Relaxed structures: amorphous Co44Fe38Ta11Zr7

A learned potential made each cell by melting and quenching, and DFT then relaxed it at 0 K.

A cell of the glass, with its volume free (Co43Fe37Ta11Zr7), relaxed in r2SCAN:
98
Lattice="10.8028 0 0 0 10.8028 0 0 0 10.8028" pbc="T T T"
Ta 7.059 8.052 0.078
Co 4.15 9.026 0.248
Ta 9.537 5.422 0.318
Fe 0.838 6.818 0.351
Ta 4.532 1.14 0.587
Co 8.622 1.263 0.551
Co 3.008 7.11 1.046
Fe 9.588 8.241 1.101
Fe 2.515 2.933 1.155
Co 8.344 3.417 1.482
Zr 2.07 10.751 1.463
Co 10.34 10.564 1.598
Co 1.309 4.973 1.674
Co 8.009 10.084 1.668
Co 3.77 4.97 1.809
Fe 5.543 7.038 1.862
Co 5.667 9.661 1.865
Fe 6.625 1.363 1.993
Ta 6.135 4.251 2.067
Fe 7.961 6.055 2.053
Zr 0.008 2.657 2.158
Co 1.01 8.46 2.17
Fe 10.395 6.535 2.608
Co 4.342 2.55 2.671
Co 3.668 8.537 2.703
Fe 7.583 8.15 2.906
Fe 8.724 1.215 3.185
Co 2.139 6.651 3.239
Fe 4.352 0.231 3.338
Co 2.145 1.549 3.476
Co 2.466 3.876 3.504
Co 4.376 6.261 3.685
Ta 9.803 9.079 3.809
Fe 7.069 10.386 3.88
Zr 8.712 4.049 4.035
Co 0.449 4.995 4.091
Fe 6.784 6.118 4.107
Fe 5.457 8.544 4.21
Fe 10.788 0.64 4.325
Fe 6.196 1.934 4.304
Ta 2.063 9.511 4.31
Fe 4.951 4.179 4.467
Co 9.164 6.608 4.528
Co 0.697 7.376 4.932
Co 3.752 2.366 5.218
Fe 0.184 2.951 5.212
Co 3.458 7.793 5.313
Co 8.3 1.691 5.493
Ta 2.583 5.392 5.524
Co 7.513 8.186 5.529
Co 4.447 10.559 5.589
Fe 1.928 0.844 5.714
Fe 6.815 3.897 5.905
Co 5.435 6.254 5.911
Fe 8.987 10.259 5.954
Co 6.754 10.542 6.127
Co 0.52 9.657 6.321
Co 7.979 5.777 6.352
Fe 10.737 5.24 6.458
Fe 5.854 1.846 6.683
Fe 5.457 8.537 6.717
Co 10.36 1.323 6.793
Co 1.992 3.016 6.755
Ta 9.688 7.759 6.924
Co 8.888 3.486 6.981
Fe 1.543 7.344 7.129
Fe 3.62 1.265 7.381
Ta 3.007 9.417 7.351
Zr 4.608 4.165 7.538
Co 3.958 6.795 7.599
Fe 1.342 0.537 8.004
Co 0.112 3.307 8.138
Fe 2.189 5.058 8.129
Co 5.425 10.621 8.085
Fe 6.742 6.738 8.155
Fe 7.508 9.174 8.176
Co 9.878 10.085 8.178
Zr 8.018 1.211 8.333
Co 8.919 5.371 8.468
Co 6.961 3.779 8.574
Fe 0.301 6.155 8.879
Fe 5.196 1.888 9.063
Co 5.1 8.588 9.055
Ta 2.61 2.562 9.39
Co 2.658 7.432 9.387
Fe 9.117 7.552 9.467
Co 3.153 10.711 9.577
Zr 0.749 9.008 9.739
Co 9.076 3.288 9.837
Zr 0.002 1.267 10.081
Ta 4.827 6.294 10.145
Fe 8.875 9.951 10.231
Co 0.619 4.02 10.322
Fe 6.477 10.644 10.35
Co 2.645 5.093 10.416
Fe 7.101 5.254 10.453
Fe 6.804 2.602 10.637
Fe 4.666 3.728 10.657

A cell of the glass, with its volume free (Co45Fe39Ta11Zr7), relaxed in r2SCAN:
102
Lattice="10.9394 0 0 0 10.9394 0 0 0 10.9394" pbc="T T T"
Ta 0.454 1.646 0.047
Fe 8.365 4.89 0.202
Co 1.479 5.786 0.347
Zr 8.001 0.837 0.525
Co 6.378 3.55 0.713
Fe 6.419 9.638 0.65
Fe 5.116 0.878 0.917
Co 1.792 9.991 0.875
Ta 8.008 7.324 0.973
Fe 5.147 7.628 1.021
Co 3.961 5.301 1.073
Fe 3.963 2.975 1.209
Fe 2.739 7.686 1.192
Ta 0.127 7.996 1.515
Fe 9.477 2.831 1.555
Co 1.542 3.656 1.629
Fe 10.742 10.858 1.808
Co 6.259 5.825 1.946
Co 8.582 9.508 1.921
Ta 10.292 5.264 2.144
Ta 2.449 1.141 2.202
Co 7.995 4.579 2.643
Fe 2.036 5.849 2.647
Fe 7.11 2.447 2.702
Co 6.612 10.829 2.73
Zr 4.139 9.626 2.758
Co 8.963 0.729 3.037
Co 0.269 2.092 2.959
Co 6.439 8.314 3.108
Fe 4.893 4.283 3.187
Co 4.259 6.704 3.189
Co 1.944 8.35 3.366
Fe 8.723 7.46 3.466
Ta 4.924 1.605 3.633
Co 10.331 9.29 3.553
Co 2.785 3.315 3.811
Fe 0.157 6.967 4.016
Fe 1.382 10.56 3.981
Co 0.695 4.522 4.253
Co 8.046 9.76 4.263
Zr 9.237 3.014 4.497
Zr 6.773 5.891 4.597
Fe 7.379 1.067 4.836
Co 9.454 5.601 4.848
Fe 2.453 6.612 4.938
Fe 10.116 0.152 5.047
Co 3.142 0.754 4.995
Fe 1.141 2.164 5.129
Fe 5.631 10.216 5.071
Fe 6.394 3.221 5.178
Fe 4.884 7.611 5.229
Co 4.361 5.075 5.495
Co 0.698 8.769 5.492
Co 9.429 8.322 5.687
Co 7.033 8.284 5.778
Ta 3.163 9.181 5.905
Fe 3.982 2.748 5.978
Fe 2.064 4.475 6.103
Fe 0.338 6.383 6.372
Co 7.935 4.445 6.548
Co 1.329 10.864 6.499
Fe 8.073 10.557 6.58
Fe 10.533 4.043 6.659
Fe 5.905 1.121 6.937
Co 10.51 1.45 6.901
Fe 8.607 6.53 6.939
Co 3.055 6.638 7.214
Fe 3.731 0.29 7.295
Co 5.732 3.583 7.425
Fe 5.76 9.456 7.418
Fe 10.315 9.81 7.435
Ta 8.215 2.288 7.522
Ta 1.898 2.379 7.646
Co 1.4 8.249 7.641
Zr 5.803 6.449 7.656
Fe 3.558 4.478 7.996
Co 8.044 8.678 8.002
Co 10.307 7.484 8.362
Co 3.816 8.716 8.425
Co 4.176 2.127 8.686
Co 9.441 4.904 8.674
Ta 1.101 5.354 8.692
Fe 10.813 2.875 8.842
Fe 7.431 10.846 8.907
Fe 9.763 0.743 9.042
Co 7.167 4.403 9.053
Zr 1.725 10.457 9.131
Fe 8.099 6.825 9.385
Fe 5.027 10.875 9.449
Co 6.357 2.095 9.537
Co 6.049 8.313 9.682
Ta 3.583 6.606 9.844
Co 4.864 4.032 9.857
Fe 8.758 2.825 10.042
Co 1.304 7.954 10.037
Co 2.415 3.674 10.177
Zr 9.621 9.324 10.249
Fe 6.088 5.924 10.492
Co 10.23 6.486 10.538
Co 3.095 1.224 10.601
Co 10.769 4.158 10.781
Co 3.843 9.327 10.794

A cell of the glass, with its volume free (Co43Fe37Ta11Zr7), relaxed in r2SCAN:
98
Lattice="10.8148 0 0 0 10.8148 0 0 0 10.8148" pbc="T T T"
Ta 2.742 6.858 0.033
Co 8.365 0.054 0.135
Fe 8.326 8.525 0.064
Co 0.502 3.228 0.203
Co 2.708 4.146 0.245
Ta 2.915 1.335 0.409
Fe 5.026 5.446 0.362
Fe 10.588 9.983 0.66
Fe 0.155 7.572 0.992
Co 2.115 9.225 1.149
Co 5.75 1.359 1.157
Fe 6.994 3.91 1.323
Co 9.11 6.159 1.281
Co 10.603 1.349 1.416
Fe 6.541 9.526 1.366
Fe 4.317 10.158 1.351
Co 0.719 5.27 1.637
Co 6.814 7.079 1.65
Co 4.433 3.343 1.718
Fe 4.465 7.666 1.855
Fe 9.638 3.476 2.005
Ta 8.068 1.315 2.234
Fe 3.281 5.339 2.218
Fe 1.64 0.289 2.53
Fe 2.087 7.28 2.639
Zr 8.784 8.936 2.637
Ta 1.614 3.023 2.66
Fe 3.944 1.341 2.828
Co 5.653 5.413 2.753
Fe 0.637 9.029 3.059
Co 8.022 5.457 3.161
Co 6.032 2.478 3.289
Co 6.076 10.656 3.293
Co 10.549 6.796 3.417
Fe 6.142 8.017 3.716
Ta 3.549 9.46 3.755
Fe 8.056 3.242 3.951
Co 1.807 5.267 3.989
Ta 10.301 1.245 4.086
Co 4.005 6.849 4.256
Ta 10.3 4.472 4.399
Zr 4.107 3.943 4.462
Fe 2.411 1.423 4.625
Co 4.873 1.259 4.918
Fe 8.333 6.888 4.942
Co 7.484 0.87 4.999
Co 6.219 5.521 5.005
Fe 10.033 8.639 4.974
Co 7.747 9.35 4.972
Fe 1.52 7.374 5.141
Ta 1.269 10.074 5.307
Co 1.066 2.98 5.481
Co 5.494 9.796 5.453
Co 6.534 2.834 5.914
Co 8.238 4.661 5.903
Fe 9.165 2.395 6.116
Co 3.413 8.376 6.138
Co 10.351 6.438 6.228
Co 9.469 10.602 6.224
Co 1.878 4.987 6.264
Fe 3.466 0.043 6.377
Ta 6.031 7.531 6.456
Co 3.89 5.992 6.61
Fe 5.635 0.76 7.044
Co 8.701 8.169 6.954
Zr 3.538 2.797 7.09
Fe 5.831 4.662 7.216
Fe 0.215 8.606 7.224
Co 7.26 9.977 7.175
Zr 0.665 1.124 7.383
Zr 10.701 4.225 7.732
Fe 7.915 5.884 7.863
Co 1.538 6.69 7.867
Co 4.855 9.442 7.922
Co 2.213 9.607 7.908
Fe 8.071 1.188 8.014
Co 8.123 3.505 8.054
Co 5.96 2.513 8.345
Fe 3.539 7.636 8.44
Co 3.484 0.8 8.73
Fe 3.241 5 8.844
Fe 5.455 6.407 8.848
Fe 7.176 8.275 8.81
Ta 9.475 9.974 8.838
Fe 1.891 2.79 9.235
Zr 9.86 7.021 9.195
Co 6.503 4.394 9.616
Zr 5.992 0.078 9.737
Fe 1.119 8.556 9.67
Co 1.155 0.173 9.856
Fe 9.978 1.647 9.871
Co 0.949 5.354 9.936
Fe 3.409 9.571 10.024
Fe 4.699 2.907 10.189
Co 7.568 2.319 10.345
Ta 9.142 4.34 10.358
Fe 7.408 6.359 10.376
Co 5.415 8.125 10.491

A cell of the glass, with its volume free (Co45Fe39Ta11Zr7), relaxed in r2SCAN:
102
Lattice="10.9303 0 0 0 10.9303 0 0 0 10.9303" pbc="T T T"
Zr 5.966 0.228 0.138
Co 2.49 2.832 0.14
Fe 7.885 2.568 0.214
Co 10.705 5.992 0.547
Co 6.203 8.264 0.473
Co 9.017 0.496 0.647
Fe 3.29 0.333 0.722
Co 4.887 2.504 0.675
Ta 0.83 0.971 1.033
Fe 8.494 7.276 1.016
Zr 10.586 8.989 1.036
Co 8.942 4.732 1.488
Fe 6.464 6.049 1.462
Co 7.72 9.63 1.527
Co 1.038 3.848 1.603
Ta 3.974 4.621 1.735
Fe 2.41 9.184 1.767
Fe 9.677 2.551 1.873
Fe 4.211 7.182 1.87
Fe 4.994 9.437 2.016
Ta 1.582 6.556 2.229
Fe 2.949 2.134 2.433
Zr 6.709 3.285 2.562
Co 5.109 1.191 2.692
Co 7.832 0.938 2.754
Co 9.933 6.916 2.927
Co 10.148 0.442 3.018
Co 7.171 7.7 3.038
Co 10.631 4.642 3.347
Co 1.545 10.873 3.279
Fe 0.632 2.284 3.461
Co 5.735 5.528 3.621
Fe 8.141 5.505 3.587
Fe 2.076 4.139 3.736
Ta 8.876 9.473 3.728
Co 6.425 10.241 3.655
Fe 3.749 10.496 3.68
Fe 0.362 8.879 3.839
Co 2.559 8.358 4.019
Fe 9.191 2.79 4.145
Co 3.42 5.914 4.069
Co 4.51 3.476 4.301
Zr 5.035 8.001 4.504
Fe 0.901 6.384 4.735
Fe 2.76 1.802 4.851
Fe 9.305 7.373 5.157
Fe 8.217 0.665 5.276
Zr 5.4 0.915 5.434
Ta 0.113 0.591 5.462
Fe 9.733 4.99 5.519
Ta 6.958 3.856 5.559
Co 7.139 6.44 5.621
Fe 7.18 9.009 5.634
Fe 0.721 3.315 5.777
Fe 2.61 10.249 5.832
Co 4.918 5.401 5.914
Co 2.928 4.141 5.999
Co 3.082 7.069 6.054
Fe 0.939 8.494 6.167
Fe 9.629 9.475 6.358
Fe 9.301 2.701 6.465
Co 4.693 9.586 6.779
Co 1.359 5.684 6.892
Co 2.664 1.424 7.189
Co 7.109 1.895 7.2
Fe 4.587 2.946 7.208
Fe 10.44 6.955 7.264
Ta 5.604 7.386 7.475
Co 7.289 10.297 7.461
Co 9.346 0.489 7.579
Fe 8.431 5.64 7.584
Fe 8.251 8.02 7.668
Co 1.04 10.562 7.713
Co 0.158 1.991 7.872
Co 10.43 4.381 7.873
Co 3.618 5.614 8.01
Fe 5.38 0.485 8.155
Ta 6.158 4.754 8.265
Zr 2.57 8.136 8.324
Ta 2.097 3.633 8.448
Fe 8.433 3.214 8.642
Fe 10.687 8.978 8.754
Co 3.403 10.5 8.956
Fe 0.746 5.937 9.221
Co 5.672 9.16 9.182
Co 7.958 0.982 9.378
Fe 6.09 2.445 9.395
Co 1.609 1.179 9.511
Fe 3.844 1.753 9.482
Co 10.379 0.212 9.716
Co 7.069 6.899 9.671
Fe 9.602 7.117 9.656
Co 4.209 4.038 9.837
Ta 8.214 9.377 9.905
Fe 8.516 5.116 10.139
Ta 4.564 6.532 10.234
Zr 10.595 3.264 10.341
Co 1.536 9.867 10.268
Co 6.378 4.373 10.842
Co 2.267 5.208 10.839
Fe 1.843 7.552 10.823
Co 3.88 8.993 10.767
